Relaxed surfaces of CsPtGe2Ga4 (P4/mmm)

Miller indices refer to the conventional cell with roughly a = 4.2 Å, c = 10.1 Å. A slab's termination, or an adsorbate's site, needn't be the most stable one. Unless it was free, the lattice is the bulk crystal's, which may come from another functional.

A (001) slab (4 Cs, 16 Ga, 8 Ge and 4 Pt atoms), relaxed in r2SCAN+rVV10:
32
Lattice="5.8339 0 0 0 5.8339 0 0 0 37.8723" pbc="T T F"
Cs 0 0 8.527
Ge 2.917 0 10.475
Ge 0 2.917 10.475
Ga 1.468 1.468 12.029
Ga 4.366 1.468 12.029
Ga 1.468 4.366 12.029
Ga 4.366 4.366 12.029
Pt 0 0 13.552
Pt 2.917 2.917 13.561
Ga 1.458 1.458 15.082
Ga 4.376 1.458 15.082
Ga 1.458 4.376 15.082
Ga 4.376 4.376 15.082
Ge 2.917 0 16.633
Ge 0 2.917 16.633
Cs 0 0 18.932
Cs 2.917 2.917 18.94
Ge 2.917 0 21.239
Ge 0 2.917 21.239
Ga 1.459 1.459 22.79
Ga 4.375 1.459 22.79
Ga 1.459 4.375 22.79
Ga 4.375 4.375 22.79
Pt 0 0 24.311
Pt 2.917 2.917 24.32
Ga 1.449 1.449 25.843
Ga 4.385 1.449 25.843
Ga 1.449 4.385 25.843
Ga 4.385 4.385 25.843
Ge 2.917 0 27.397
Ge 0 2.917 27.397
Cs 2.917 2.917 29.345
